Relaxed structures: Pna21 MgGeN2(010) on P2/c Lu2WO6(100)

2 cells of MgGeN2(010) on 1 of Lu2WO6(100), with [001] along [010]; the film is strained by +1.1% and +0.9% in the plane and −0.7% along its normal. The learned potential PET-MAD placed the film on the substrate, for up to three pairs of terminations. DFT then relaxed up to 6 Å on each side of the interface, with the rest of the substrate held and the rest of the film rigid, and the same atoms of each slab alone.

The interface (24 Ge, 24 Lu, 24 Mg, 48 N, 72 O and 12 W atoms), relaxed in r2SCAN+rVV10:
204
Lattice="5.2086 0 0 0 11.1055 0 0 0 56" pbc="T T F"
O 0.632 6.899 7.343
O 4.827 1.663 7.376
Lu 1.063 3.224 7.959
O 3.104 10.812 8.169
O 2.074 5.017 8.393
W 4.008 1.035 8.877
O 2.671 2.423 8.938
W 1.251 6.793 8.932
O 2.708 7.952 9.022
O 5.172 2.927 9.646
O 0.293 8.325 9.674
Lu 1.792 9.831 9.702
O 0.232 0.312 9.78
Lu 3.547 4.454 9.886
O 5.096 5.864 9.922
O 2.907 0.546 10.657
O 2.461 6.074 10.793
Lu 4.005 7.578 11.073
Lu 1.265 1.981 11.209
O 2.772 3.5 11.622
O 2.453 9.113 11.601
O 5.092 9.329 12.229
O 0.137 3.743 12.254
Lu 1.642 5.328 12.613
Lu 3.568 10.828 12.622
O 5.039 1.336 12.673
O 0.17 6.928 12.686
W 3.932 3.013 13.198
W 1.277 8.565 13.198
O 2.504 1.693 13.272
O 2.705 7.246 13.272
O 3.386 4.669 13.846
O 1.823 10.222 13.846
O 0.727 5.125 14.682
O 4.481 10.677 14.682
Lu 0.957 1.065 14.79
Lu 4.252 6.618 14.79
O 4.481 2.559 14.897
O 0.727 8.112 14.897
O 1.823 3.015 15.733
O 3.386 8.568 15.733
O 2.504 0.438 16.308
O 2.705 5.991 16.308
W 1.277 4.671 16.381
W 3.932 10.224 16.381
O 5.023 0.779 16.875
Lu 3.568 2.396 16.934
O 0.185 6.331 16.875
Lu 1.641 7.948 16.934
O 5.043 3.934 17.322
O 0.165 9.486 17.322
O 2.411 4.149 17.961
O 2.797 9.702 17.961
Lu 1.242 0.105 18.391
Lu 3.966 5.658 18.391
O 2.797 1.613 18.822
O 2.411 7.166 18.822
O 0.165 1.829 19.46
O 5.043 7.382 19.46
Lu 1.641 3.367 19.848
Lu 3.568 8.92 19.848
O 0.185 4.984 19.907
O 5.023 10.537 19.907
W 3.932 1.091 20.401
W 1.277 6.644 20.401
O 2.705 5.325 20.474
O 2.504 10.878 20.474
O 3.386 2.748 21.049
O 1.823 8.301 21.049
O 0.727 3.204 21.885
O 4.481 8.757 21.885
Lu 4.252 4.697 21.992
Lu 0.957 10.25 21.992
O 4.481 0.638 22.1
O 0.727 6.191 22.1
O 1.823 1.094 22.936
O 3.386 6.647 22.936
O 2.693 4.074 23.522
O 2.51 9.623 23.519
W 1.269 2.743 23.575
W 3.937 8.3 23.578
O 0.166 4.427 24.091
Lu 1.644 6.027 24.134
O 5.037 9.963 24.069
Lu 3.568 0.454 24.152
O 5.033 2.024 24.499
O 0.161 7.56 24.511
O 2.776 7.757 25.146
O 2.413 2.22 25.153
Lu 3.934 3.752 25.576
Lu 1.245 9.293 25.614
O 2.777 10.818 26.031
O 2.357 5.282 26.061
O 0.1 11.017 26.69
O 5.053 5.5 26.84
Lu 1.599 1.37 26.959
Lu 3.481 6.983 27.022
O 4.913 8.578 26.965
O 0.071 2.957 27.091
O 2.521 3.316 27.6
O 2.511 8.877 27.615
W 3.938 10.072 27.608
W 1.239 4.696 27.744
O 3.112 0.695 28.427
O 2.277 5.961 28.577
Lu 4.029 2.656 28.966
O 0.378 4.21 29.296
O 4.625 9.906 29.272
N 0.094 1.474 30.34
N 5.079 6.973 30.34
Mg 3.551 0.196 30.38
Mg 3.039 6.852 30.441
N 2.665 3.198 30.647
Ge 0.484 8.587 30.678
N 2.299 8.814 30.705
Ge 0.895 3.003 30.855
Mg 0.538 5.916 32.035
Mg 0.62 0.338 32.11
N 5.199 3.948 32.129
N 4.954 9.557 32.065
Ge 3.326 3.969 32.181
N 2.693 5.746 32.243
N 2.665 0.173 32.288
Ge 3.087 9.449 32.255
N 2.718 2.988 33.662
N 2.619 8.484 33.749
Ge 3.236 1.187 33.762
Ge 3.202 6.702 33.781
Mg 0.512 8.64 33.818
N 5.101 1.136 33.903
Mg 0.62 3.088 33.877
N 5.069 6.675 33.902
N 2.48 0.45 35.301
N 2.471 5.974 35.319
Ge 0.609 0.379 35.439
Mg 3.172 4.042 35.419
Ge 0.609 5.932 35.439
Mg 3.172 9.594 35.419
N 0.071 4.139 35.551
N 0.071 9.691 35.551
N 0.071 1.362 36.95
N 0.071 6.915 36.95
Mg 3.172 1.265 37.083
Ge 0.608 3.156 37.064
Mg 3.172 6.818 37.083
Ge 0.608 8.709 37.064
N 2.474 3.221 37.184
N 2.474 8.774 37.184
N 5.077 3.899 38.593
N 5.077 9.452 38.593
Mg 0.57 0.302 38.693
Ge 3.211 3.965 38.713
Mg 0.57 5.855 38.693
Ge 3.211 9.518 38.713
N 2.673 0.205 38.827
N 2.673 5.758 38.827
N 2.673 2.981 40.223
N 2.673 8.534 40.223
Ge 3.211 1.189 40.337
Ge 3.211 6.741 40.337
Mg 0.569 3.078 40.357
Mg 0.569 8.631 40.357
N 5.078 1.122 40.455
N 5.078 6.675 40.455
N 2.475 0.445 41.867
N 2.475 5.997 41.867
Ge 0.609 0.379 41.985
Mg 3.172 4.042 41.966
Ge 0.609 5.932 41.985
Mg 3.172 9.594 41.966
N 0.071 4.139 42.098
N 0.071 9.691 42.098
N 0.071 1.362 43.497
N 0.071 6.915 43.497
Mg 3.172 1.265 43.63
Ge 0.608 3.156 43.61
Mg 3.172 6.818 43.63
Ge 0.608 8.709 43.61
N 2.474 3.221 43.73
N 2.474 8.774 43.73
N 5.078 3.893 45.141
N 5.078 9.446 45.141
Mg 0.562 0.299 45.196
Mg 0.562 5.852 45.196
Ge 3.216 3.962 45.257
Ge 3.216 9.515 45.257
N 2.675 0.208 45.365
N 2.675 5.761 45.365
N 2.685 2.987 46.777
N 2.685 8.54 46.777
Ge 3.189 1.195 46.883
Mg 0.58 3.045 46.946
Ge 3.189 6.748 46.883
Mg 0.58 8.597 46.946
N 5.053 1.146 46.99
N 5.053 6.699 46.99
Ge 0.685 0.089 48.21
Ge 0.685 5.641 48.21
N 2.441 0.402 48.369
N 2.441 5.955 48.369
Mg 3.257 4.078 48.481
Mg 3.257 9.631 48.481
N 0.048 4.083 48.641
N 0.048 9.636 48.641

The strained slab of Pna21 MgGeN2(010) alone (24 Ge, 24 Mg and 48 N atoms), relaxed in r2SCAN+rVV10:
96
Lattice="5.2086 0 0 0 11.1055 0 0 0 32" pbc="T T F"
N 0.029 1.314 6.876
N 0.029 6.867 6.876
Mg 3.232 1.305 7.028
Mg 3.232 6.857 7.028
N 2.427 3.183 7.16
N 2.427 8.736 7.16
Ge 0.666 2.876 7.305
Ge 0.667 8.429 7.305
N 5.042 3.938 8.534
N 5.042 9.49 8.534
Mg 0.563 0.286 8.571
Ge 3.176 3.982 8.639
Mg 0.563 5.838 8.571
Ge 3.176 9.535 8.639
N 2.664 0.223 8.743
N 2.664 5.776 8.743
N 2.661 2.999 10.165
N 2.661 8.552 10.165
Ge 3.201 1.202 10.261
Mg 0.55 3.088 10.32
Ge 3.201 6.754 10.261
Mg 0.55 8.641 10.32
N 5.067 1.129 10.382
N 5.067 6.682 10.382
N 2.458 0.455 11.79
N 2.458 6.008 11.79
Ge 0.594 0.392 11.916
Mg 3.157 4.054 11.897
Ge 0.594 5.945 11.916
Mg 3.157 9.607 11.897
N 0.056 4.152 12.029
N 0.056 9.704 12.029
N 0.056 1.375 13.428
N 0.056 6.928 13.428
Ge 0.593 3.169 13.541
Ge 0.593 8.722 13.541
Mg 3.157 1.278 13.56
Mg 3.157 6.831 13.56
N 2.459 3.234 13.661
N 2.459 8.787 13.661
N 5.062 3.912 15.07
N 5.062 9.465 15.07
Mg 0.555 0.315 15.17
Ge 3.196 3.978 15.19
Mg 0.555 5.868 15.17
Ge 3.196 9.531 15.19
N 2.658 0.218 15.304
N 2.658 5.77 15.304
N 2.658 2.994 16.701
N 2.658 8.547 16.701
Ge 3.196 1.202 16.814
Mg 0.554 3.091 16.834
Ge 3.196 6.754 16.814
Mg 0.554 8.644 16.834
N 5.063 1.135 16.932
N 5.063 6.688 16.932
N 2.46 0.458 18.344
N 2.46 6.01 18.344
Mg 3.157 4.054 18.443
Mg 3.157 9.607 18.443
Ge 0.594 0.392 18.463
Ge 0.594 5.945 18.463
N 0.056 4.152 18.575
N 0.056 9.704 18.575
N 0.056 1.375 19.974
N 0.056 6.928 19.974
Mg 3.157 1.278 20.107
Ge 0.593 3.169 20.087
Mg 3.157 6.831 20.107
Ge 0.593 8.722 20.087
N 2.459 3.234 20.207
N 2.459 8.787 20.207
N 5.063 3.906 21.618
N 5.063 9.459 21.618
Mg 0.547 0.312 21.673
Ge 3.201 3.975 21.734
Mg 0.547 5.865 21.673
Ge 3.201 9.528 21.734
N 2.66 0.221 21.842
N 2.66 5.773 21.842
N 2.67 3 23.254
N 2.67 8.553 23.254
Ge 3.174 1.208 23.36
Mg 0.565 3.058 23.423
Ge 3.174 6.761 23.36
Mg 0.565 8.61 23.423
N 5.038 1.159 23.468
N 5.038 6.712 23.468
Ge 0.67 0.101 24.687
Ge 0.67 5.654 24.687
N 2.426 0.415 24.846
N 2.426 5.968 24.846
Mg 3.242 4.091 24.958
Mg 3.242 9.644 24.958
N 0.033 4.096 25.119
N 0.033 9.648 25.119

The interface (24 Ge, 24 Lu, 24 Mg, 48 N, 72 O and 12 W atoms), relaxed in r2SCAN+rVV10:
204
Lattice="5.2086 0 0 0 11.1055 0 0 0 56" pbc="T T F"
O 0.632 6.899 7.033
O 4.827 1.663 7.066
Lu 1.063 3.224 7.649
O 3.104 10.812 7.859
O 2.074 5.017 8.082
W 4.008 1.035 8.567
O 2.671 2.423 8.628
W 1.251 6.793 8.623
O 2.708 7.952 8.712
O 5.172 2.927 9.336
O 0.293 8.325 9.364
Lu 1.792 9.831 9.392
O 0.232 0.312 9.47
Lu 3.547 4.454 9.576
O 5.096 5.864 9.612
O 2.907 0.546 10.347
O 2.461 6.074 10.483
Lu 4.005 7.578 10.763
Lu 1.265 1.981 10.899
O 2.772 3.5 11.312
O 2.453 9.113 11.291
O 0.137 3.743 11.944
O 5.092 9.329 11.919
Lu 1.642 5.328 12.303
Lu 3.568 10.828 12.312
O 5.039 1.336 12.363
O 0.17 6.928 12.376
W 3.932 3.013 12.888
W 1.277 8.565 12.888
O 2.504 1.693 12.962
O 2.705 7.246 12.962
O 3.386 4.669 13.537
O 1.823 10.222 13.537
O 0.727 5.125 14.372
O 4.481 10.677 14.372
Lu 0.957 1.065 14.48
Lu 4.252 6.618 14.48
O 4.481 2.559 14.587
O 0.727 8.112 14.587
O 1.823 3.015 15.423
O 3.386 8.568 15.423
O 2.504 0.438 15.998
O 2.705 5.991 15.998
W 1.277 4.671 16.071
W 3.932 10.224 16.071
O 5.023 0.779 16.565
Lu 3.568 2.396 16.624
O 0.185 6.331 16.565
Lu 1.641 7.948 16.624
O 5.043 3.934 17.012
O 0.165 9.486 17.012
O 2.411 4.149 17.651
O 2.797 9.702 17.651
Lu 1.242 0.105 18.081
Lu 3.966 5.658 18.081
O 2.797 1.613 18.511
O 2.411 7.166 18.511
O 0.165 1.829 19.15
O 5.043 7.382 19.15
Lu 1.641 3.367 19.538
Lu 3.568 8.92 19.538
O 0.185 4.984 19.597
O 5.023 10.537 19.597
W 3.932 1.091 20.091
W 1.277 6.644 20.091
O 2.705 5.325 20.164
O 2.504 10.878 20.164
O 3.386 2.748 20.739
O 1.823 8.301 20.739
O 0.727 3.204 21.575
O 4.481 8.757 21.575
Lu 4.252 4.697 21.682
Lu 0.957 10.25 21.682
O 4.481 0.638 21.79
O 0.727 6.191 21.79
O 1.823 1.094 22.625
O 3.386 6.647 22.625
O 2.694 4.093 23.2
O 2.512 9.607 23.184
W 1.287 2.746 23.252
W 3.921 8.303 23.264
O 0.16 4.422 23.756
Lu 1.629 6.035 23.835
O 5.038 9.96 23.755
Lu 3.582 0.44 23.854
O 5.093 2.013 24.233
O 0.132 7.553 24.212
O 2.47 2.263 24.829
O 2.73 7.735 24.854
Lu 3.961 3.795 25.241
Lu 1.173 9.281 25.364
O 2.707 10.794 25.64
O 2.276 5.185 25.777
O 0.066 11.027 26.428
Lu 1.586 1.38 26.518
O 4.933 5.48 26.481
Lu 3.396 7.036 26.743
O 4.821 8.592 26.68
O 0.013 2.898 26.82
O 2.44 8.941 27.375
W 3.858 10.142 27.382
W 1.135 4.753 27.465
O 2.414 3.35 27.602
O 3.079 0.779 27.925
O 1.964 6.142 28.179
Lu 4.09 2.563 28.593
O 0.12 4.342 28.971
O 4.547 10.01 28.991
N 4.434 1.622 30.596
Mg 0.108 5.261 30.742
N 4.54 7.124 30.656
Mg 5.189 10.697 30.689
N 2.127 5.231 31
N 1.992 10.817 31.032
Ge 2.877 6.877 31.065
Ge 2.781 1.29 31.161
N 2.09 2.481 32.342
N 2.086 8.012 32.307
Mg 0.012 2.385 32.397
Mg 0.012 7.949 32.374
Ge 2.631 9.785 32.442
Ge 2.687 4.277 32.454
N 4.548 4.323 32.537
N 4.491 9.911 32.521
N 1.924 5.002 33.988
N 1.897 10.542 33.98
Mg 2.6 1.386 34.122
Ge 0.056 5.08 34.074
Mg 2.608 6.96 34.09
Ge 0.03 10.626 34.067
N 4.712 1.327 34.181
N 4.724 6.883 34.185
N 4.714 4.098 35.589
N 4.704 9.651 35.585
Ge 0.035 2.3 35.71
Mg 2.599 4.19 35.73
Ge 0.035 7.852 35.71
Mg 2.599 9.743 35.73
N 1.901 2.234 35.83
N 1.901 7.787 35.83
N 4.504 1.556 37.239
N 4.504 7.109 37.239
Mg 5.205 5.154 37.339
Mg 5.205 10.707 37.339
Ge 2.638 1.491 37.359
Ge 2.638 7.043 37.359
N 2.1 5.251 37.473
N 2.1 10.804 37.473
N 2.1 2.474 38.87
N 2.1 8.027 38.87
Mg 5.205 2.377 39.003
Ge 2.638 4.267 38.983
Mg 5.205 7.93 39.003
Ge 2.638 9.82 38.983
N 4.505 4.334 39.101
N 4.505 9.886 39.101
N 1.902 5.011 40.513
N 1.902 10.564 40.513
Mg 2.599 1.414 40.612
Ge 0.036 5.077 40.632
Mg 2.599 6.967 40.612
Ge 0.036 10.629 40.632
N 4.707 1.317 40.744
N 4.707 6.87 40.744
N 4.707 4.093 42.143
N 4.707 9.646 42.143
Ge 0.035 2.3 42.256
Mg 2.599 4.19 42.276
Ge 0.035 7.852 42.256
Mg 2.599 9.743 42.276
N 1.901 2.234 42.376
N 1.901 7.787 42.376
N 4.504 1.556 43.786
N 4.504 7.109 43.786
Ge 2.638 1.491 43.906
Mg 5.205 5.154 43.886
Ge 2.638 7.043 43.906
Mg 5.205 10.707 43.886
N 2.1 5.251 44.02
N 2.1 10.804 44.02
N 2.112 2.47 45.418
N 2.112 8.023 45.418
Mg 5.205 2.393 45.511
Ge 2.642 4.271 45.526
Mg 5.205 7.946 45.511
Ge 2.642 9.824 45.526
N 4.506 4.351 45.647
N 4.506 9.904 45.647
N 1.904 5.017 47.063
N 1.904 10.57 47.063
Mg 2.618 1.404 47.202
Ge 0.046 5.096 47.182
Mg 2.618 6.957 47.202
Ge 0.046 10.649 47.182
N 4.691 1.324 47.297
N 4.691 6.877 47.297
Ge 0.249 2.475 48.512
Ge 0.249 8.028 48.512
N 4.679 4.104 48.646
N 4.679 9.657 48.646
Mg 2.668 4.092 48.769
Mg 2.668 9.645 48.769
N 1.918 2.246 48.921
N 1.918 7.799 48.921

The strained slab of Pna21 MgGeN2(010) alone (24 Ge, 24 Mg and 48 N atoms), relaxed in r2SCAN+rVV10:
96
Lattice="5.2086 0 0 0 11.1055 0 0 0 32" pbc="T T F"
N 4.533 1.536 6.876
N 4.533 7.088 6.876
Mg 0.069 5.238 7.027
Mg 0.069 10.791 7.027
N 2.078 5.239 7.17
N 2.078 10.792 7.17
Ge 2.861 1.318 7.284
Ge 2.861 6.871 7.284
N 2.095 2.465 8.51
N 2.095 8.018 8.51
Mg 0.024 2.377 8.593
Ge 2.66 4.245 8.625
Mg 0.024 7.929 8.593
Ge 2.66 9.798 8.624
N 4.523 4.317 8.741
N 4.523 9.87 8.741
N 1.919 4.99 10.166
N 1.919 10.543 10.166
Mg 2.614 1.395 10.289
Ge 0.052 5.069 10.274
Mg 2.614 6.947 10.289
Ge 0.052 10.621 10.274
N 4.727 1.317 10.388
N 4.727 6.87 10.388
N 4.719 4.09 11.787
N 4.72 9.642 11.787
Ge 0.045 2.292 11.904
Mg 2.61 4.183 11.924
Ge 0.045 7.845 11.904
Mg 2.61 9.736 11.924
N 1.911 2.227 12.024
N 1.911 7.779 12.024
N 4.514 1.549 13.434
N 4.514 7.101 13.434
Mg 0.007 5.146 13.534
Mg 0.007 10.699 13.534
Ge 2.648 1.483 13.553
Ge 2.648 7.036 13.553
N 2.11 5.243 13.668
N 2.11 10.796 13.668
N 2.111 2.467 15.064
N 2.111 8.019 15.064
Mg 0.007 2.37 15.197
Ge 2.649 4.26 15.177
Mg 0.007 7.923 15.197
Ge 2.649 9.812 15.177
N 4.515 4.326 15.296
N 4.515 9.879 15.296
N 1.913 5.003 16.707
N 1.913 10.556 16.707
Mg 2.61 1.407 16.806
Ge 0.046 5.069 16.826
Mg 2.61 6.959 16.806
Ge 0.046 10.622 16.826
N 4.717 1.309 16.938
N 4.717 6.862 16.938
N 4.717 4.086 18.337
N 4.717 9.638 18.337
Ge 0.045 2.292 18.451
Mg 2.61 4.183 18.47
Ge 0.045 7.845 18.451
Mg 2.61 9.736 18.47
N 1.911 2.227 18.571
N 1.911 7.779 18.571
N 4.514 1.549 19.98
N 4.514 7.101 19.98
Ge 2.648 1.483 20.1
Mg 0.007 5.146 20.08
Ge 2.648 7.036 20.1
Mg 0.007 10.699 20.08
N 2.11 5.243 20.214
N 2.11 10.796 20.214
N 2.123 2.463 21.612
N 2.123 8.016 21.612
Mg 0.007 2.386 21.706
Ge 2.652 4.264 21.72
Mg 0.007 7.938 21.706
Ge 2.652 9.816 21.72
N 4.517 4.344 21.842
N 4.517 9.896 21.842
N 1.914 5.009 23.257
N 1.914 10.562 23.257
Mg 2.628 1.397 23.396
Ge 0.056 5.088 23.377
Mg 2.628 6.95 23.396
Ge 0.056 10.641 23.377
N 4.702 1.317 23.492
N 4.702 6.87 23.492
Ge 0.259 2.468 24.707
Ge 0.259 8.021 24.707
N 4.689 4.097 24.841
N 4.689 9.649 24.841
Mg 2.679 4.084 24.963
Mg 2.679 9.637 24.963
N 1.928 2.239 25.115
N 1.928 7.791 25.115

The interface (24 Ge, 24 Lu, 24 Mg, 48 N, 72 O and 12 W atoms), relaxed in r2SCAN+rVV10:
204
Lattice="5.2086 0 0 0 11.1055 0 0 0 56" pbc="T T F"
O 4.794 1.45 7.163
O 4.37 4.449 7.408
Lu 0.748 3.287 7.525
O 1.747 5.357 7.99
O 2.905 10.811 7.984
W 3.883 1.038 8.646
O 2.578 2.432 8.719
O 2.698 7.945 8.936
W 1.388 6.66 9.164
O 0.241 8.171 9.222
Lu 3.655 4.357 9.316
O 5.128 2.796 9.426
Lu 1.645 9.888 9.498
O 0.024 0.209 9.633
O 5.152 5.829 10.052
O 2.737 0.485 10.48
O 2.481 6.039 10.549
Lu 1.265 2.019 10.934
Lu 4.029 7.631 10.888
O 2.819 3.528 11.368
O 2.414 9.063 11.361
O 5.097 9.324 11.931
O 0.186 3.718 12.08
O 5.027 1.335 12.43
Lu 1.634 5.259 12.433
Lu 3.556 10.86 12.358
O 0.186 6.939 12.472
O 2.504 1.693 13.034
W 3.932 3.013 12.96
O 2.705 7.246 13.034
W 1.277 8.565 12.96
O 3.386 4.669 13.608
O 1.823 10.222 13.608
O 0.727 5.125 14.444
O 4.481 10.677 14.444
Lu 0.957 1.065 14.552
Lu 4.252 6.618 14.552
O 4.481 2.559 14.659
O 0.727 8.112 14.659
O 1.823 3.015 15.495
O 3.386 8.568 15.495
O 2.504 0.438 16.07
W 1.277 4.671 16.143
O 2.705 5.991 16.07
W 3.932 10.224 16.143
O 5.023 0.779 16.637
O 0.185 6.331 16.637
Lu 3.568 2.396 16.696
Lu 1.641 7.948 16.696
O 5.043 3.934 17.084
O 0.165 9.486 17.084
O 2.411 4.149 17.723
O 2.797 9.702 17.723
Lu 1.242 0.105 18.153
Lu 3.966 5.658 18.153
O 2.797 1.613 18.583
O 2.411 7.166 18.583
O 0.165 1.829 19.222
O 5.043 7.382 19.222
Lu 1.641 3.367 19.61
Lu 3.568 8.92 19.61
O 0.185 4.984 19.669
O 5.023 10.537 19.669
W 3.932 1.091 20.163
O 2.705 5.325 20.236
W 1.277 6.644 20.163
O 2.504 10.878 20.236
O 3.386 2.748 20.811
O 1.823 8.301 20.811
O 0.727 3.204 21.647
O 4.481 8.757 21.647
Lu 4.252 4.697 21.754
Lu 0.957 10.25 21.754
O 4.481 0.638 21.862
O 0.727 6.191 21.862
O 1.823 1.094 22.698
O 3.386 6.647 22.698
W 1.258 2.75 23.349
O 2.697 4.074 23.275
W 3.947 8.292 23.349
O 2.499 9.621 23.327
O 0.169 4.424 23.828
O 5.015 9.968 23.847
Lu 3.56 0.493 23.874
Lu 1.648 6.007 23.91
O 4.988 2.038 24.207
O 0.212 7.593 24.251
O 2.371 2.219 24.933
O 2.851 7.752 24.943
Lu 3.914 3.769 25.328
Lu 1.277 9.257 25.346
O 2.373 5.26 25.789
O 2.865 10.903 25.873
O 5.051 5.492 26.425
O 0.207 10.962 26.355
O 0.106 2.924 26.736
Lu 1.555 1.461 26.867
Lu 3.466 6.899 26.873
O 5.002 8.508 26.88
W 3.959 10.015 27.157
O 2.516 8.869 27.293
O 2.628 3.365 27.484
W 1.184 4.678 27.463
O 2.005 6.062 28.203
O 3.929 10.953 28.65
Lu 4.362 2.491 28.788
O 0.037 4.428 28.884
O 1.135 1.698 28.966
N 3.909 7.336 30.407
N 3.704 1.74 30.608
Mg 4.69 5.459 30.647
Ge 1.91 1.479 30.707
Mg 4.499 10.909 30.679
N 1.475 5.481 30.908
Ge 2.256 7.085 30.941
N 1.329 10.877 30.864
N 1.346 2.625 32.084
Mg 4.59 8.103 32.228
N 1.459 8.172 32.185
Mg 4.486 2.534 32.309
Ge 1.986 4.389 32.28
Ge 1.962 9.967 32.311
N 3.856 4.492 32.368
N 3.824 10.027 32.413
N 1.243 5.116 33.83
N 1.218 10.703 33.849
Mg 1.898 1.558 33.898
Ge 4.586 5.215 33.923
Mg 1.939 7.078 33.946
Ge 4.563 10.772 33.943
N 4.059 7.021 34.023
N 4.017 1.465 34.051
N 4.033 4.235 35.432
N 4.028 9.784 35.447
Ge 4.568 2.435 35.559
Mg 1.924 4.326 35.579
Ge 4.568 7.988 35.559
Mg 1.924 9.879 35.579
N 1.226 2.37 35.679
N 1.226 7.923 35.679
N 3.828 1.692 37.089
N 3.828 7.245 37.089
Ge 1.962 1.626 37.209
Mg 4.53 5.289 37.189
Ge 1.962 7.179 37.209
Mg 4.53 10.842 37.189
N 1.425 5.386 37.323
N 1.425 10.939 37.323
N 1.425 2.61 38.719
N 1.425 8.162 38.719
Ge 1.963 4.403 38.832
Ge 1.963 9.955 38.832
Mg 4.53 2.513 38.852
Mg 4.53 8.066 38.852
N 3.829 4.469 38.951
N 3.829 10.022 38.951
N 1.227 5.147 40.362
N 1.227 10.699 40.362
Mg 1.924 1.55 40.461
Ge 4.569 5.212 40.481
Mg 1.924 7.103 40.461
Ge 4.569 10.765 40.481
N 4.031 1.453 40.593
N 4.031 7.005 40.593
N 4.031 4.229 41.992
N 4.031 9.781 41.992
Ge 4.568 2.435 42.105
Mg 1.924 4.326 42.125
Ge 4.568 7.988 42.105
Mg 1.924 9.879 42.125
N 1.226 2.37 42.225
N 1.226 7.923 42.225
N 3.828 1.692 43.635
N 3.828 7.245 43.635
Mg 4.53 5.289 43.735
Mg 4.53 10.842 43.735
Ge 1.962 1.626 43.755
Ge 1.962 7.179 43.755
N 1.425 5.386 43.869
N 1.425 10.939 43.869
N 1.437 2.606 45.267
N 1.437 8.159 45.267
Mg 4.53 2.529 45.361
Ge 1.966 4.407 45.375
Mg 4.53 8.082 45.361
Ge 1.966 9.96 45.375
N 3.831 4.487 45.497
N 3.831 10.04 45.497
N 1.228 5.152 46.912
N 1.228 10.705 46.912
Ge 4.579 5.231 47.032
Ge 4.579 10.784 47.032
Mg 1.942 1.54 47.051
N 4.016 1.46 47.147
N 4.016 7.013 47.147
Mg 1.942 7.093 47.051
Ge 4.782 2.611 48.362
Ge 4.782 8.164 48.362
N 4.004 4.24 48.496
N 4.004 9.793 48.496
Mg 1.993 4.228 48.618
Mg 1.993 9.78 48.618
N 1.242 2.382 48.77
N 1.242 7.934 48.77
